Relaxed structures from a DFT study of a Ge dangling bond (backed by two Si and one Ge) near the interface of SiO2 on relaxed Si0.5Ge0.5(001)

They can include metastable forms and reference structures, such as a clean host or a free molecule. Learned potentials proposed many of the starting structures, and made any amorphous part.

A periodic cell (Ge94H7O144Si178, charge -1), relaxed in HSE06:
423
Lattice="11.1006 11.1006 0 -11.1006 11.1006 0 0.0499 0.6202 30.3851" pbc="T T T"
O -0.671 5.556 0.139
O -0.675 16.664 0.142
O -0.146 0.357 0.345
O -0.149 11.458 0.343
O -5.725 9.18 0.419
O 5.373 9.179 0.422
Ge 1.683 7.32 0.505
O -7.554 10.956 0.464
O 3.544 10.955 0.464
Ge -4.453 12.258 0.531
Ge 6.646 12.257 0.531
Ge 1.683 18.422 0.505
Si 4.7 4.791 0.727
Si 4.699 15.891 0.724
Si 0.966 1.469 0.794
Si -4.478 6.302 0.765
Si -1.172 10.272 0.824
Si 9.931 10.273 0.825
Si 0.963 12.569 0.791
Si -4.479 17.404 0.766
Si -1.577 4.458 0.918
Si -1.578 15.562 0.919
Si -5.248 8.304 1.725
Si 5.852 8.304 1.727
Si -8.387 11.428 1.828
Si 2.71 11.428 1.828
Si 2.854 5.741 1.898
Ge 0.102 8.563 1.943
Ge -5.473 14.029 1.927
Ge 5.627 14.029 1.925
Si 2.854 16.842 1.897
Ge 0.102 19.664 1.945
Ge -0.118 3.04 2.103
Si -2.865 11.267 2.059
Si 8.236 11.267 2.059
Ge -0.117 14.142 2.101
Si -2.898 5.653 2.34
Si -2.898 16.754 2.342
Ge -6.871 7.195 3.238
Ge 4.229 7.194 3.24
Si 1.457 4.378 3.314
Si -4.113 9.74 3.305
Si 6.988 9.74 3.305
Si -9.565 9.9 3.303
Si 1.535 9.9 3.302
Ge -6.98 12.7 3.301
Ge 4.119 12.7 3.3
Si 1.458 15.479 3.314
Ge -1.372 7.183 3.372
Ge -1.372 18.284 3.373
Ge -1.501 1.584 3.463
Ge -1.501 12.686 3.462
Si 6.938 15.266 3.55
Si -4.162 15.267 3.552
Ge -5.563 11.184 4.644
Ge 5.537 11.184 4.643
Ge 0.043 0.131 4.697
Si 2.783 2.999 4.724
Ge 0.037 5.717 4.726
Ge 5.516 5.686 4.736
Si -8.246 8.54 4.71
Si 2.854 8.541 4.71
Ge 0.043 11.233 4.696
Si 2.783 14.1 4.723
Ge 0.038 16.817 4.726
Ge 5.515 16.787 4.735
Si -2.735 8.53 4.784
Si 8.366 8.53 4.785
Si -2.776 2.925 4.932
Si -2.775 14.025 4.933
Ge 1.433 1.565 6.104
Si 4.114 4.348 6.142
Ge -4.108 7.076 6.117
Ge 1.465 7.129 6.102
Si -6.94 9.89 6.118
Si -1.37 9.897 6.132
Si 4.161 9.891 6.118
Si 9.731 9.896 6.134
Ge 1.433 12.666 6.104
Si 4.113 15.449 6.141
Ge -4.107 18.177 6.119
Ge 1.465 18.229 6.102
Si -1.369 4.354 6.16
Ge -4.166 12.558 6.16
Ge 6.933 12.558 6.16
Si -1.368 15.454 6.161
Ge 0.035 2.974 7.52
Si -2.751 5.689 7.531
Si 2.773 5.702 7.525
Ge -5.522 8.527 7.493
Ge 0.035 8.529 7.516
Ge 5.578 8.527 7.493
Si -8.306 11.245 7.503
Si -2.744 11.213 7.536
Si 2.795 11.245 7.503
Si 8.354 11.212 7.535
Ge -5.556 14.059 7.505
Ge 0.037 14.074 7.522
Ge 5.543 14.058 7.504
Si -2.75 16.789 7.532
Si 2.772 16.801 7.525
Ge 0.034 19.627 7.517
Si -4.115 4.31 8.893
Si 1.431 4.333 8.909
Ge -1.401 7.114 8.909
Ge 4.155 7.115 8.886
Si -9.653 9.887 8.906
Si -4.112 9.868 8.901
Si 1.446 9.889 8.908
Si 6.988 9.866 8.903
Ge -6.964 12.658 8.913
Ge -1.391 12.655 8.902
Ge 4.134 12.66 8.915
Ge 9.709 12.654 8.899
Si -4.112 15.409 8.895
Si 1.43 15.434 8.911
Ge -1.399 18.211 8.912
Ge 4.153 18.216 8.884
Si 2.79 2.985 10.293
Ge 0.005 5.673 10.29
Si -2.78 8.52 10.289
Si 2.801 8.516 10.291
Si 8.318 8.515 10.29
Ge 5.588 11.249 10.288
Ge -5.509 11.252 10.288
Ge 0.039 11.252 10.306
Si -2.744 14.062 10.288
Si 2.787 14.084 10.297
Si 8.353 14.059 10.283
Ge -5.535 16.788 10.268
Ge 0.003 16.768 10.296
Ge 5.562 16.788 10.268
Si 2.799 19.613 10.291
Ge 0.035 22.348 10.302
Si -1.419 9.884 11.641
Si -1.414 20.975 11.639
Si -1.405 4.308 11.681
Ge -4.141 7.104 11.679
Ge 1.44 7.071 11.67
Si -6.927 9.881 11.652
Si 4.171 9.884 11.659
Ge -9.651 12.688 11.703
Ge -4.093 12.675 11.7
Ge 1.441 12.698 11.715
Ge 7.006 12.673 11.7
Si -6.947 15.44 11.666
Si -1.405 15.409 11.695
Si 4.145 15.447 11.667
Ge -4.133 18.195 11.685
Ge 1.439 18.169 11.67
Si -2.783 5.669 13.034
Ge -0.03 8.487 12.986
Si -8.247 11.257 13.031
Si 2.851 11.265 13.036
Ge -0.04 19.569 12.992
Ge 0.025 3 13.115
Si 2.782 5.644 13.085
Ge -5.57 8.509 13.087
Ge 5.532 8.505 13.081
Si -2.72 11.247 13.069
Si 8.372 11.231 13.061
Ge 0.021 14.103 13.139
Ge 5.592 14.147 13.058
Ge -5.492 14.155 13.064
Si 2.766 16.737 13.093
Si -2.782 16.767 13.053
Si 1.39 9.891 14.267
Si 1.397 20.971 14.253
Ge -1.391 7.01 14.408
Si -4.074 9.849 14.408
Si 7.029 9.832 14.413
Ge -6.837 12.678 14.419
Ge 4.248 12.692 14.439
Ge -1.374 18.086 14.436
Ge 4.07 7.094 14.476
Ge -1.432 12.703 14.506
Ge 9.707 12.665 14.476
Si -4.136 15.519 14.531
Si 6.938 15.543 14.505
Ge 4.057 18.199 14.469
Si 1.458 4.314 14.558
Si 1.422 15.45 14.586
Si 2.612 8.532 15.727
Si 2.595 19.616 15.737
Si -2.719 8.466 15.765
Ge 0.08 11.23 15.759
Ge 5.713 11.236 15.803
Ge -5.378 11.252 15.814
Si 8.319 14.128 15.8
Si -2.722 19.547 15.766
Ge 0.092 22.295 15.754
Ge 5.526 5.83 15.949
Si -8.269 13.963 15.885
Si 2.803 13.983 15.894
Si -2.705 14.215 15.896
Ge 0.051 5.739 15.954
Ge -0.04 16.762 16.046
Ge 5.509 16.939 15.954
Ge -7.352 10.252 16.847
Si -0.909 9.418 16.94
Ge 3.736 10.272 16.859
Si -0.911 20.491 16.937
Si -9.086 11.945 16.952
Si 1.999 11.968 16.969
Si 0.819 7.758 17.086
Si -3.953 12.698 17.141
Si 0.795 18.809 17.078
Si 7.131 12.66 17.152
Si -6.877 15.359 17.23
Si 4.213 15.361 17.24
Ge -1.274 4.15 17.313
Si -4.145 7.31 17.256
Si -4.124 18.375 17.267
Ge -0.992 14.939 17.509
H -0.286 3.08 17.796
O -2.775 12.014 18.09
O 8.352 12.04 18.088
O -3.451 6.192 18.204
O -3.435 17.245 18.185
O 3.269 5.063 18.346
O -4.715 8.447 18.308
O 6.396 8.414 18.317
H -7.173 9.876 18.313
H 3.936 9.869 18.315
Si -5.619 13.728 18.396
Si 5.484 13.732 18.393
O 3.298 16.174 18.38
O -1.306 9.854 18.483
O -1.299 20.961 18.474
O -9.289 11.853 18.612
O 1.825 11.853 18.631
O 1.036 7.649 18.736
O 1.023 18.75 18.733
O -6.796 12.643 18.776
O 4.324 12.642 18.795
Si -2.299 5.445 19.047
Si -2.25 16.454 18.973
Si -2.198 10.998 19.195
Si 8.908 10.996 19.187
O 0.879 5.184 19.521
Si -8.22 12.645 19.534
Si 2.894 12.649 19.548
O 2.228 3 19.626
Si 2.364 4.578 19.598
O -1.271 6.58 19.602
O 2.255 14.106 19.637
Si 2.375 15.685 19.621
O 0.902 16.294 19.555
O -1.282 17.646 19.583
Si 0.326 6.674 19.813
Si -4.547 9.078 19.788
Si 6.56 9.067 19.785
O 7.593 10.303 19.831
O -5.01 14.195 19.824
O 6.136 14.211 19.799
Si 0.304 17.774 19.808
O -3.5 10.297 19.862
O -3.001 4.746 20.338
O -5.992 9.606 20.324
O 5.113 9.599 20.318
O -1.266 11.758 20.302
O 9.835 11.755 20.3
O -3.004 15.82 20.3
Si -4.428 15.299 20.83
Si 6.666 15.296 20.848
O -4.047 7.949 20.855
O 7.07 7.966 20.873
O -5.538 16.477 20.922
O 5.562 16.471 20.937
O 2.977 5.005 21.019
O -7.946 12.112 21.02
O 3.175 12.118 21.034
O 3.893 7.416 21.106
O 2.987 16.094 21.051
O 3.896 18.515 21.104
O 0.658 7.12 21.326
O 0.634 18.241 21.322
Si 4.188 5.895 21.562
Si -6.779 8.902 21.559
Si 4.322 8.905 21.555
Si 4.188 17 21.58
Si -0.681 11.402 21.773
Si 10.412 11.395 21.774
O -8.07 9.73 22.03
O 3.027 9.732 22.021
O -1.154 9.884 22.017
O -10.187 11.402 22.024
O 0.921 11.423 22.022
O -1.182 20.985 22.019
Si -8.589 11.257 22.214
Si 2.516 11.26 22.217
O 6.834 14.549 22.259
O -4.268 14.572 22.258
Si -4.268 7.953 22.459
Si 6.829 7.961 22.471
O -5.678 8.717 22.756
O 5.418 8.728 22.757
Si 0.518 6.881 22.911
O -1.342 12.369 22.874
O 9.763 12.378 22.869
Si 0.51 17.99 22.903
O -4.264 6.451 23.032
O -4.285 17.56 23.042
O 4.166 5.778 23.176
O -3.095 8.691 23.234
O 4.181 16.901 23.194
O -0.116 5.444 23.277
O 7.997 8.688 23.267
Si -1.562 9.098 23.349
O -0.117 16.55 23.272
Si -1.57 20.199 23.358
O -0.505 7.927 23.562
O 1.934 18.146 23.639
O -0.507 19.034 23.571
O 1.936 7.043 23.651
O 3.051 11.748 23.665
O -8.053 11.756 23.658
Si -4.591 14.149 23.772
Si 6.514 14.136 23.78
O -5.977 13.343 23.903
O 5.123 13.342 23.91
O -1.36 3.467 24.218
Si -1.864 13.064 24.226
Si 9.237 13.063 24.225
O -1.328 14.558 24.228
Si 3.19 6.316 24.347
O -3.471 13.103 24.27
O 7.628 13.081 24.272
Si 3.18 17.427 24.352
Si -1.032 4.988 24.526
Si -3.976 5.908 24.53
Si -1.027 16.088 24.521
Si -3.981 17.008 24.532
O -2.379 5.856 24.704
O -1.535 9.994 24.654
Si -7.09 12.512 24.719
Si 4.009 12.51 24.725
O -4.593 15.511 24.667
O 6.525 15.506 24.663
O -2.384 16.94 24.69
O -1.531 21.112 24.653
O 2.747 5.06 25.242
O 2.738 16.162 25.237
O 3.935 7.392 25.287
O 3.914 18.501 25.305
O -7.993 13.583 25.511
O 3.107 13.586 25.51
O -4.614 6.956 25.595
O -1.344 12.347 25.581
O 9.773 12.36 25.58
O -4.597 18.057 25.611
O -6.429 11.521 25.833
O 4.671 11.522 25.841
O -0.232 5.11 25.915
Si -0.979 10.809 25.884
Si 10.131 10.819 25.885
O -0.232 16.229 25.913
O 0.626 10.629 26.019
O 0.634 21.733 26.02
Si 3.154 3.895 26.268
Si -5.939 7.57 26.318
Si 5.167 7.566 26.319
Si 3.151 15 26.264
O -5.862 9.129 26.756
O 5.233 9.125 26.759
O -6.517 15.272 26.961
O 4.582 15.283 26.952
Si -6.616 10.526 27.11
Si 4.481 10.522 27.113
O -1.652 10.232 27.239
O 9.455 10.242 27.239
O -8.206 10.291 27.304
O 2.889 10.291 27.302
Si -9.678 10.904 27.409
Si 1.416 10.904 27.406
O 2.128 3.854 27.487
Si -0.501 5.036 27.495
O 2.129 14.955 27.487
Si -0.502 16.143 27.492
O 4.937 6.688 27.658
O -9.751 12.482 27.679
O 1.345 12.482 27.673
O 4.945 17.794 27.661
O -2.002 5.545 27.841
O -2.002 16.651 27.841
O -0.312 14.617 28.042
O -0.31 3.513 28.053
Si -5.96 16.247 28.117
Si 5.141 16.25 28.114
O 0.565 6.034 28.206
O 0.565 17.135 28.209
Si 1.161 2.855 28.275
Si 1.157 13.956 28.269
O -4.411 15.818 28.274
O 6.689 15.815 28.272
O -6.098 11.129 28.541
O 4.999 11.125 28.544
Si -0.954 9.69 28.59
O 0.605 10.163 28.593
Si -0.95 20.794 28.59
O 0.611 21.263 28.594
O -0.895 8.096 28.747
O -0.894 19.199 28.743
Si -3.137 5.395 28.978
Si -3.136 16.499 28.978
Si 0.16 7.041 29.408
Si 0.159 18.145 29.409
O 4.402 4.988 29.547
O 4.401 16.09 29.543
O -3.664 6.79 29.658
H -3.684 13.401 29.679
H 7.414 13.398 29.678
O -3.665 17.893 29.659
O 1.565 2.824 29.829
O -1.775 10.309 29.827
O 9.328 10.311 29.827
O 1.559 13.923 29.825
O -2.529 4.441 30.155
Si 5.05 11.25 30.185
Si -6.048 11.252 30.182
O -2.527 15.545 30.155
H 2.764 8.936 30.361
H 2.764 20.038 30.362
